Relaxed surfaces of GeNi2O4 (Fd-3m)

Miller indices refer to the conventional cell with roughly a = 8.2 Å. A slab's termination, or an adsorbate's site, needn't be the most stable one. Unless it was free, the lattice is the bulk crystal's, which may come from another functional.

A (210) slab (12 Ge, 24 Ni and 48 O atoms), relaxed in r2SCAN+U with the first 34 atoms held:
84
Lattice="8.2393 0 0 4.1196 9.2118 0 0 0 25.0341" pbc="T T F"
O 2.062 2.767 10.674
O 6.177 2.76 10.676
Ni 8.239 2.764 10.675
O 4.122 7.368 10.671
O 8.237 7.371 10.678
Ni 10.299 7.369 10.675
Ge 5.15 1.382 11.135
Ni 0 0 11.596
O 6.177 0.003 11.595
O 4.117 4.605 11.593
Ni 6.179 4.606 11.596
O 8.242 4.607 11.599
O 6.182 9.208 11.597
Ge 7.209 7.83 12.056
Ni 2.06 1.842 12.517
O 4.122 1.841 12.514
O 8.237 1.843 12.52
Ni 4.12 6.448 12.517
O 10.297 6.445 12.518
O 6.182 6.452 12.516
Ge 9.269 5.066 12.978
O 2.057 3.688 13.437
Ni 4.12 3.685 13.438
O 6.182 3.681 13.439
O 4.122 8.292 13.442
O 8.237 8.289 13.435
Ni 10.299 8.291 13.438
Ge 7.209 2.303 13.899
O 2.057 0.918 14.361
Ni 4.12 0.921 14.359
O 6.182 0.925 14.358
O 4.117 5.528 14.363
Ni 6.179 5.527 14.359
O 8.242 5.526 14.356
O 1.886 3.999 6.604
O 8.208 1.444 6.913
Ni 3.443 4.701 7.249
Ge 9.229 2.789 7.517
O 5.939 2.025 7.929
O 4.117 6.372 7.852
O 2.264 1.724 8.045
O 8.502 6.611 7.989
Ni 10.351 6.673 7.974
Ni 4.095 1.906 8.132
Ge 7.198 0.829 8.257
O 10.423 8.545 8.52
O 8.215 3.63 8.762
O 4.069 3.765 8.848
O 6.151 8.222 8.836
Ni 6.151 3.699 8.864
Ni 8.149 8.242 8.863
Ge 5.139 6.882 9.245
Ni 8.263 5.541 9.635
Ni 2.017 0.804 9.738
O 8.205 0.975 9.741
O 6.184 5.492 9.701
O 10.328 5.557 9.738
O 4.112 0.869 9.8
Ge 3.042 4.166 10.27
Ge 5.138 8.752 14.791
O 4.145 2.736 15.297
Ni 2.097 2.804 15.342
O 8.264 2.79 15.269
O 6.126 7.38 15.309
O 10.28 7.42 15.306
Ni 8.211 7.325 15.369
Ge 3.083 6.051 15.708
Ni 6.249 0.032 16.182
O 6.166 4.562 16.247
Ni 8.214 4.679 16.189
O 4.122 9.173 16.154
O 4.151 0.02 16.26
O 10.311 4.652 16.274
Ge 5.253 3.099 16.693
Ni 8.263 1.726 16.942
O 6.351 1.771 17.108
O 8 6.334 17.055
O 1.97 1.793 17.154
O 3.967 6.25 17.219
Ni 6.071 6.512 17.196
Ge 2.78 0.265 17.325
Ni 3.133 4.659 17.938
O 4.329 3.315 18.145
O 6.204 8.263 18.23

A (311) slab (20 Ge, 40 Ni and 80 O atoms), relaxed in r2SCAN+U:
140
Lattice="10.091 0 0 -3.3637 11.156 0 0 0 26.4011" pbc="T T F"
Ni 5.988 0.292 7.326
O 6.02 4.717 7.485
O 5.121 7.788 7.482
O 6.732 1.995 7.562
O 0.904 4.829 7.57
O -0.809 10.406 7.585
O 4.186 10.438 7.563
O 1.868 2.107 7.773
O 0.21 7.644 7.767
Ni 6.376 6.487 8.101
Ni 8.334 0.999 8.217
Ge -0.585 4.403 8.25
Ni 3.303 1.028 8.283
Ni 2.564 3.826 8.27
Ni 1.728 6.593 8.27
Ni 0.805 9.338 8.279
Ge -2.298 9.927 8.252
Ge 5.936 3.334 8.471
Ge 4.268 8.88 8.469
O 10.065 0.018 8.781
O 4.271 2.77 8.818
O 9.241 2.762 8.78
O 8.382 5.591 8.792
O 7.558 8.314 8.799
O 2.573 8.42 8.812
O 3.338 5.569 8.852
O 1.625 11.142 8.895
Ni 0.892 1.799 9.434
Ni -0.81 7.341 9.407
O 7.551 0.757 10.077
O 6.759 3.533 10.083
O 1.665 3.572 10.139
O 0.84 6.308 10.137
O 5.855 6.327 10.056
O -0.016 9.154 10.144
O 5.067 9.161 10.082
O 2.53 0.728 10.152
Ge 5.879 0.254 10.442
Ge 4.163 5.817 10.36
Ni 3.375 2.548 10.697
Ni 8.406 2.523 10.724
Ni 7.536 5.33 10.687
Ni 1.692 8.107 10.689
Ni 6.703 8.081 10.694
Ni 5.872 10.914 10.727
Ge 0.857 4.823 11.094
Ge -0.83 10.394 11.106
O -0.005 1.519 11.329
O 5.04 1.515 11.345
O -0.842 4.31 11.314
O 4.202 4.312 11.331
O -1.698 7.093 11.316
O 3.364 7.098 11.325
O -2.527 9.884 11.312
O 2.515 9.89 11.337
Ni 5.89 3.305 11.922
Ni 4.213 8.87 11.917
O 2.515 2.279 12.572
O 7.57 2.275 12.59
O 1.684 5.07 12.634
O 6.731 5.077 12.58
O 0.831 7.857 12.567
O 5.891 7.856 12.583
O 0.003 10.649 12.64
O 5.042 10.656 12.593
Ge 0.838 1.775 12.885
Ge -0.852 7.347 12.86
Ni 4.198 1.272 13.217
Ni 3.365 4.056 13.201
Ni 8.41 4.056 13.201
Ni 2.528 6.842 13.185
Ni 1.683 9.634 13.201
Ni 6.728 9.635 13.201
Ge 7.579 0.766 13.543
Ge 5.891 6.338 13.517
O 0.837 0.257 13.82
O 5.897 0.256 13.835
O -0.002 3.036 13.822
O 5.044 3.042 13.768
O -0.841 5.838 13.812
O 4.213 5.834 13.83
O -1.678 8.613 13.809
O 3.362 8.619 13.763
Ni 0.838 4.809 14.48
Ni -0.85 10.4 14.486
O 3.364 1.016 15.078
O 8.425 1.02 15.087
O 2.526 3.801 15.071
O 7.57 3.802 15.088
O 1.689 6.599 15.059
O 6.734 6.594 15.072
O 0.848 9.379 15.066
O 5.89 9.385 15.09
Ge 5.871 3.289 15.308
Ge 4.194 8.874 15.298
Ni 0.025 0.031 15.71
Ni 5.036 0.006 15.711
Ni -0.809 2.783 15.714
Ni -1.675 5.588 15.678
Ni 3.355 5.565 15.703
Ni -2.509 8.356 15.675
Ge 2.565 2.297 16.044
Ge 0.848 7.859 15.961
O 0.873 1.787 16.349
O 5.889 1.803 16.265
O 5.063 4.54 16.26
O -0.03 4.581 16.318
O -0.824 7.355 16.325
O 4.202 7.383 16.253
O -1.703 10.109 16.32
O 3.378 10.115 16.258
Ni 7.538 0.771 16.994
Ni 5.843 6.311 16.965
O 1.741 8.13 17.507
O 3.389 2.546 17.552
O 8.439 2.519 17.609
O 2.455 5.343 17.584
O 7.58 5.348 17.623
O 6.754 8.096 17.621
O 0.789 10.85 17.59
O 5.895 10.955 17.603
Ge 0.79 4.783 17.932
Ge -0.905 10.39 17.933
Ni 4.998 1.518 18.133
Ni 4.165 4.292 18.131
Ni 3.421 7.085 18.114
Ni 2.557 9.938 18.125
Ge 7.317 3.707 18.157
Ni -1.612 7.113 18.184
Ge 5.662 9.342 18.155
Ni 0.354 1.63 18.304
O 6.518 0.473 18.636
O 4.863 6.008 18.623
O 5.822 3.284 18.829
O -0.001 6.129 18.835
O -0.819 8.83 18.834
O 4.168 8.864 18.814
O 1.605 0.325 18.921
O 0.702 3.402 18.92
Ni 0.75 7.831 19.08

A (100) slab (8 Ge, 16 Ni and 32 O atoms), relaxed in r2SCAN+U:
56
Lattice="5.826 0 0 0 5.826 0 0 0 30.4585" pbc="T T F"
O 3.056 2.922 6.903
O 5.683 2.922 6.903
Ni 1.457 3.635 7.126
Ge 4.37 2.946 7.989
O 4.37 1.443 9.033
O 1.457 4.364 9.014
O 4.37 4.471 9.013
Ni 0.038 0.054 9.104
Ni 2.875 0.054 9.104
O 1.457 1.444 9.116
Ge 1.457 2.904 10.087
O 0.004 0.019 11.127
O 2.91 0.019 11.127
Ni 4.37 1.486 11.1
O 2.918 2.95 11.105
O 5.821 2.95 11.105
Ni 4.37 4.4 11.09
Ge 1.457 0.025 12.154
O 1.457 1.485 13.167
O 4.37 1.481 13.168
Ni 2.917 2.944 13.169
Ni 5.822 2.944 13.169
O 1.457 4.397 13.174
O 4.37 4.402 13.169
Ge 4.37 0.028 14.197
O 2.917 0.029 15.225
O 5.822 0.029 15.225
Ni 1.457 1.485 15.226
O 2.916 2.942 15.232
O 5.823 2.942 15.232
Ni 1.457 4.398 15.23
Ge 4.37 2.941 16.261
Ni 2.917 0.03 17.289
Ni 5.822 0.03 17.289
O 1.457 1.484 17.284
O 4.37 1.489 17.288
O 1.457 4.398 17.291
O 4.37 4.394 17.29
Ge 1.457 2.938 18.303
O 0.004 2.932 19.33
O 2.909 2.932 19.33
O 2.919 0.036 19.352
O 5.82 0.036 19.352
Ni 4.37 1.488 19.366
Ni 4.37 4.398 19.359
Ge 1.457 5.816 20.368
O 1.457 4.359 21.343
O 1.457 1.452 21.436
O 4.37 1.56 21.444
Ni 0.037 2.968 21.355
Ni 2.876 2.968 21.355
O 4.37 4.358 21.43
Ge 4.37 0.037 22.47
Ni 1.457 0.733 23.33
O 3.056 0.022 23.556
O 5.683 0.022 23.556

A (211) slab (16 Ge, 32 Ni and 64 O atoms), relaxed in r2SCAN+U:
112
Lattice="5.826 0 0 0 14.2708 0 0 0 27.4346" pbc="T T F"
O 1.445 5.754 6.893
O 4.283 5.97 6.925
Ni 4.795 7.812 6.851
Ni 5.761 4.98 7.735
O 3.091 8.158 7.686
O 2.885 1.172 7.815
Ge 2.754 6.409 7.775
O 5.801 1.068 8.003
O 0.276 8.34 7.987
Ge 2.858 2.829 8.204
Ni 2.94 11.815 8.203
O 4.412 10.737 8.548
O 1.369 3.573 8.645
O 4.353 3.606 8.592
O 1.46 10.772 8.58
Ni 1.412 0.083 8.714
Ni 4.368 0.087 8.713
Ni 2.925 9.37 9.269
Ge 0.012 11.274 9.44
Ni 5.785 2.358 9.489
O 2.858 5.898 9.523
O 5.796 5.934 9.539
O 5.807 13.064 9.464
O 2.899 13.162 9.532
Ge 0.04 7.733 9.568
O 4.366 8.321 10.344
O 1.461 1.214 10.41
O 4.315 1.212 10.41
Ni 1.408 4.773 10.373
Ni 4.352 4.784 10.36
O 1.518 8.322 10.38
O 0.001 10.692 11.133
O 2.916 10.714 11.106
Ni 5.808 0.004 11.183
O 2.891 3.565 11.192
O 5.793 3.567 11.205
Ni 2.924 7.124 11.188
Ge 2.903 12.473 11.212
Ge 2.889 1.794 11.286
Ni 1.473 9.518 11.996
Ni 4.359 9.514 11.985
O 1.447 13.09 12.018
O 4.354 13.091 12.022
O 1.446 5.944 12.055
O 4.367 5.938 12.06
Ni 5.813 11.875 12.823
O 2.896 1.196 12.944
O 5.81 1.195 12.879
Ge 5.809 2.982 12.884
Ni 2.9 4.766 12.902
Ge 5.821 6.543 12.892
O 2.916 8.326 12.872
O 5.823 8.324 12.854
Ni 4.354 -0.001 13.719
O 1.437 3.559 13.738
O 4.359 3.558 13.742
O 1.446 10.71 13.693
O 4.35 10.708 13.697
Ni 1.441 14.268 13.717
Ge 2.908 7.726 14.542
Ni 5.813 9.503 14.534
O 5.809 13.072 14.492
Ni 2.9 2.393 14.615
O 0.003 5.943 14.562
O 2.909 5.945 14.581
Ge 2.896 11.286 14.551
O 2.897 13.073 14.558
O 1.441 1.177 15.416
O 4.36 1.178 15.42
Ni 1.446 4.755 15.448
Ni 4.386 4.751 15.436
O 1.454 8.33 15.376
O 4.359 8.324 15.381
Ge 5.815 1.797 16.224
Ni 0.011 7.144 16.247
O 2.881 10.7 16.23
O 5.804 10.703 16.243
Ge 5.802 12.474 16.151
O 0.003 3.556 16.33
O 2.914 3.578 16.301
Ni 2.895 14.262 16.254
O 1.402 13.055 17.029
O 4.374 13.053 17.028
O 1.454 5.947 17.092
O 4.432 5.945 17.055
Ni 1.438 9.484 17.075
Ni 4.322 9.493 17.062
O 5.811 1.112 17.908
Ge 2.955 6.536 17.866
O 2.883 8.335 17.897
O 5.772 8.368 17.912
Ni 2.872 11.902 17.949
O 2.893 1.208 17.971
Ge 2.925 2.997 17.995
Ni 0.018 4.905 18.171
Ni 1.45 14.185 18.719
Ni 4.328 14.187 18.717
O 1.437 10.659 18.844
O 4.284 10.69 18.792
O 1.5 3.536 18.888
O 4.372 3.5 18.857
Ni 0.027 2.461 19.234
Ge 5.771 11.439 19.235
O 3.187 5.926 19.448
O 2.887 13.199 19.42
O 5.797 13.097 19.622
Ge 5.664 7.862 19.663
Ni 2.846 9.29 19.703
O 0.168 6.113 19.758
O 1.367 8.301 20.513
O 4.355 8.515 20.545
Ni 1.879 6.457 20.579

A (111) slab (12 Ge, 24 Ni and 48 O atoms), relaxed in r2SCAN+U:
84
Lattice="5.826 0 0 0 10.091 0 0 0 28.2508" pbc="T T F"
Ni 3.059 5.152 7.431
Ni 1.471 7.564 7.429
Ni 4.785 0.972 7.484
O 5.795 6.661 8.044
O 3.06 1.585 8.085
O 4.475 4.17 8.089
O 1.536 4.276 8.062
O 1.311 9.293 8.076
O 4.194 9.339 8.078
O 2.949 6.808 8.289
O 0.287 1.799 8.368
Ge 0.069 5.009 8.72
Ge 2.727 10.089 8.783
Ni 2.932 3.221 9.236
Ni 5.616 8.473 9.228
Ge 0.031 1.709 10.066
Ge 2.875 6.733 10.073
O 0.01 5.036 10.506
O 2.913 5.026 10.526
O 1.386 7.586 10.515
O 1.51 2.545 10.613
O 4.353 2.52 10.581
O 4.341 7.594 10.564
O 2.814 10.08 10.56
O 5.763 10.079 10.568
Ni 1.462 4.21 11.742
Ni 4.36 4.201 11.725
Ni 5.798 6.733 11.724
Ni 1.391 9.243 11.747
Ni 2.907 1.681 11.775
Ni 4.324 9.261 11.759
O 1.426 0.834 12.948
O 2.908 3.371 12.95
O 5.811 3.36 12.933
O 1.435 5.899 12.92
O 4.338 5.895 12.921
O 2.87 8.406 12.94
O 4.35 0.838 12.963
O 5.781 8.404 12.951
Ge 5.808 1.685 13.543
Ge 2.886 6.73 13.537
Ni 5.796 5.051 14.117
Ni 2.883 10.088 14.147
Ge 2.894 3.363 14.721
Ge 5.8 8.409 14.726
O 2.898 1.688 15.331
O 5.821 1.676 15.314
O 1.437 4.209 15.302
O 4.339 4.212 15.317
O 2.868 6.734 15.311
O 5.783 6.732 15.324
O 1.425 9.243 15.343
O 4.349 9.239 15.344
Ni 1.447 0.846 16.539
Ni 4.373 0.837 16.521
Ni 5.818 3.365 16.491
Ni 1.411 5.875 16.503
Ni 4.304 5.893 16.515
Ni 2.887 8.405 16.541
O 0 0.023 17.737
O 1.438 2.527 17.687
O 4.42 2.502 17.653
O 2.85 5.06 17.696
O 5.725 5.057 17.704
O 1.429 7.543 17.697
O 4.301 7.552 17.749
O 2.922 0.011 17.758
Ge 2.943 3.34 18.198
Ge 5.789 8.406 18.181
Ni 0.021 1.828 19.032
Ni 2.693 6.665 19.043
Ge 2.985 0.036 19.546
Ge 5.63 5.049 19.483
O 3.196 3.254 19.897
O 0.054 8.329 19.971
O 4.455 0.766 20.2
O 1.564 0.881 20.178
O 0.125 3.461 20.186
O 1.274 5.79 20.188
O 4.218 5.857 20.187
O 2.894 8.473 20.216
Ni 1.854 4.057 20.78
Ni 4.415 7.584 20.832
Ni 0.156 9.974 20.826

A (221) slab (16 Ge, 32 Ni and 64 O atoms), relaxed in r2SCAN+U:
112
Lattice="5.826 0 0 0 17.4781 0 0 0 24.974" pbc="T T F"
O 2.855 3.098 7.207
Ni 4.251 7.32 7.401
O 4.166 11.72 7.4
O 1.646 9.781 7.481
O 1.405 0.5 7.642
O 4.485 9.142 7.584
O 4.283 0.487 7.674
Ge 2.839 17.068 7.746
Ni 2.827 4.84 7.849
Ni 3.085 13.395 7.791
Ge 3.185 10.249 8.042
O 0 6.705 8.232
O 2.836 15.382 8.179
Ni 1.481 2.387 8.391
Ni 4.234 2.39 8.39
O 2.823 6.726 8.428
O 1.3 12.961 8.617
O 5.754 15.577 8.568
Ni 0.307 8.84 8.718
Ge 5.578 12.098 8.664
Ni 5.779 17.449 8.969
O 1.367 4.347 9.091
O 4.358 4.365 9.057
O 4.337 13.235 9.278
Ge 5.783 5.374 9.383
O 5.776 1.957 9.693
O 5.786 10.658 9.656
Ni 1.352 14.989 9.669
O 2.86 1.942 9.82
O 2.97 10.729 9.775
Ni 4.36 15.126 9.803
Ge 2.898 7.277 10.118
O 1.443 8.276 10.329
O 4.358 8.23 10.353
O 1.472 17.006 10.414
Ni 2.873 3.873 10.465
Ni 2.885 12.639 10.516
O 4.314 17.057 10.463
Ge 2.872 0.503 10.872
O 2.868 5.817 11.135
O 5.791 5.838 11.101
Ni 1.455 10.195 11.062
Ni 4.363 10.15 11.083
O 2.844 14.571 11.089
O 5.822 14.556 11.185
Ge 5.79 2.428 11.422
Ni 5.796 7.769 11.722
O 1.417 3.385 11.82
O 4.339 3.388 11.82
O 1.405 12.125 11.792
O 4.352 12.099 11.825
Ni 5.814 16.536 11.776
Ge 5.78 13.101 12.179
O 5.819 9.685 12.403
O 5.807 0.992 12.479
Ni 1.417 5.337 12.489
Ni 4.33 5.344 12.486
O 2.894 9.689 12.495
O 2.906 0.996 12.571
Ge 2.868 15.057 12.798
O 1.439 16.059 13.149
O 1.426 7.294 13.153
O 4.33 7.297 13.154
Ni 2.9 11.623 13.196
O 4.318 16.034 13.182
Ni 2.883 2.912 13.252
Ge 2.877 8.254 13.553
O 5.781 4.864 13.842
O 2.909 13.601 13.791
Ni 1.45 0.528 13.889
Ni 4.368 0.485 13.911
O 2.878 4.843 13.873
O 5.759 13.588 13.887
Ge 5.785 10.178 14.102
Ni 5.785 6.812 14.508
O 1.402 11.102 14.51
Ni 5.798 15.523 14.46
O 1.445 2.45 14.621
O 4.358 2.405 14.644
O 4.385 11.153 14.558
Ge 5.812 3.402 14.854
O 5.773 8.739 15.154
Ni 1.449 13.028 15.174
O 0.058 17.431 15.198
O 2.875 0.025 15.319
O 2.863 8.724 15.282
Ni 4.267 13.163 15.306
Ge 2.868 5.307 15.591
O 1.423 14.922 15.698
O 1.443 6.315 15.915
O 4.279 6.335 15.886
Ni 2.868 10.715 16.005
Ni 3.23 1.842 16.26
Ge 2.666 16.059 16.307
O 2.843 12.584 16.411
O 4.213 15.197 16.358
O 5.736 3.951 16.548
Ni 1.32 8.288 16.587
Ni 4.393 8.297 16.585
O 2.911 3.974 16.741
O 5.753 12.775 16.794
Ge 0.28 0.436 16.931
Ni 5.732 5.826 17.117
Ge 5.756 11.091 17.235
Ni 0.17 14.768 17.184
O 1.374 10.193 17.3
O 4.32 10.184 17.333
O 1.583 1.542 17.389
O 4.571 0.911 17.494
Ni 1.333 3.363 17.577
O 1.254 16.441 17.574
O 5.766 7.574 17.759

A (311) slab (20 Ge, 40 Ni and 80 O atoms), relaxed in r2SCAN+U with the first 40 atoms held:
140
Lattice="10.091 0 0 -3.3637 11.156 0 0 0 25.7839" pbc="T T F"
Ge 2.523 2.282 11.027
Ge 0.841 7.86 11.027
O 0.845 1.776 11.337
O 5.886 1.779 11.335
O 0.002 4.564 11.341
O 5.048 4.561 11.335
O -0.837 7.354 11.337
O 4.205 7.357 11.335
O -1.68 10.142 11.341
O 3.366 10.139 11.335
Ni 7.568 0.761 11.958
Ni 5.886 6.339 11.958
O 3.362 2.535 12.576
O 8.407 2.539 12.582
O 2.519 5.323 12.58
O 7.568 5.321 12.582
O 1.68 8.113 12.576
O 6.725 8.117 12.582
O 0.837 10.901 12.58
O 5.886 10.899 12.582
Ge 0.841 4.817 12.89
Ge -0.841 10.395 12.89
Ni 0 1.521 13.201
Ni 5.045 1.521 13.201
Ni 4.205 4.31 13.201
Ni -1.682 7.099 13.201
Ni 3.364 7.099 13.201
Ni 2.523 9.888 13.201
Ge 7.568 3.803 13.511
Ge 5.886 9.381 13.511
O 1.684 0.504 13.819
O 6.729 0.508 13.825
O 0.841 3.3 13.819
O 5.891 3.297 13.821
O 0.002 6.082 13.819
O 5.048 6.086 13.825
O -0.841 8.878 13.819
O 4.209 8.875 13.821
Ni 2.523 2.282 14.443
Ni 0.841 7.86 14.443
Ni 6.035 3.342 7.353
Ni 4.353 8.92 7.353
O 7.58 2.272 7.537
O 6.726 5.088 7.537
O 5.899 7.85 7.537
O 5.045 10.666 7.537
O 2.55 2.297 7.656
O 1.832 5.121 7.708
O 0.868 7.875 7.656
O 0.15 10.699 7.708
Ge 0.871 1.788 7.841
Ge -0.811 7.366 7.841
Ni 8.4 4.056 8.225
Ni 6.718 9.634 8.225
Ni 4.102 1.243 8.259
Ni 3.258 4.034 8.262
Ni 2.42 6.821 8.259
Ni 1.576 9.612 8.262
Ge 7.592 0.769 8.503
Ge 5.91 6.347 8.503
O 0.827 0.226 8.812
O 5.914 0.269 8.773
O -0.031 3.071 8.811
O -0.855 5.804 8.812
O 4.232 5.847 8.773
O -1.713 8.649 8.811
O 5.002 3.034 8.89
O 3.321 8.612 8.89
Ni 0.862 4.824 9.404
Ni -0.82 10.402 9.404
O 3.375 1.022 10.132
O 8.416 1.014 10.07
O 2.541 3.804 10.135
O 7.55 3.797 10.062
O 1.693 6.6 10.132
O 6.734 6.592 10.07
O 0.859 9.382 10.135
O 5.868 9.375 10.062
Ge 5.887 3.297 10.442
Ge 4.205 8.875 10.442
Ni 0.024 0.002 10.697
Ni 5.045 0 10.701
Ni -0.825 2.792 10.697
Ni -1.658 5.58 10.697
Ni 3.363 5.578 10.701
Ni -2.506 8.37 10.697
O 3.374 4.058 15.045
O 1.692 9.636 15.045
O 4.215 1.267 15.071
O 9.262 1.27 15.107
O 8.412 4.056 15.073
O 2.533 6.845 15.071
O 7.581 6.848 15.107
O 6.73 9.634 15.073
Ge 7.568 0.778 15.335
Ge 5.886 6.356 15.335
Ni 0.887 0.247 15.706
Ni 5.044 3.044 15.677
Ni 0.025 3.066 15.713
Ni -0.794 5.825 15.706
Ni -1.657 8.644 15.713
Ni 3.363 8.622 15.677
Ge 2.56 5.323 16.004
Ge 0.878 10.901 16.004
O 1.668 2.036 16.29
O 6.747 2.027 16.281
O 0.876 4.821 16.313
O 5.911 4.847 16.273
O -0.014 7.614 16.29
O 5.065 7.605 16.281
O -0.806 10.399 16.313
O 4.229 10.425 16.273
Ni 7.547 3.79 16.988
Ni 5.865 9.368 16.988
O 4.188 2.888 17.541
O 3.462 5.568 17.496
O 2.507 8.466 17.541
O 1.78 11.146 17.496
O 9.211 2.782 17.654
O -1.628 5.533 17.656
O 7.529 8.36 17.654
O -3.31 11.111 17.656
Ge 2.454 2.309 17.935
Ge 0.772 7.887 17.935
Ge 8.979 1.141 18.115
Ni 5.808 1.753 18.105
Ni 4.973 4.551 18.052
Ge 7.298 6.719 18.115
Ni 4.126 7.331 18.105
Ni 3.291 10.129 18.052
Ni 0.391 4.717 18.277
Ni -1.291 10.295 18.277
O 6.393 3.55 18.592
O 4.711 9.128 18.592
O 7.45 0.66 18.742
O 5.768 6.238 18.742
O 2.693 0.844 18.772
O 1.011 6.422 18.772
O 1.681 3.502 18.87
O -0.001 9.08 18.87
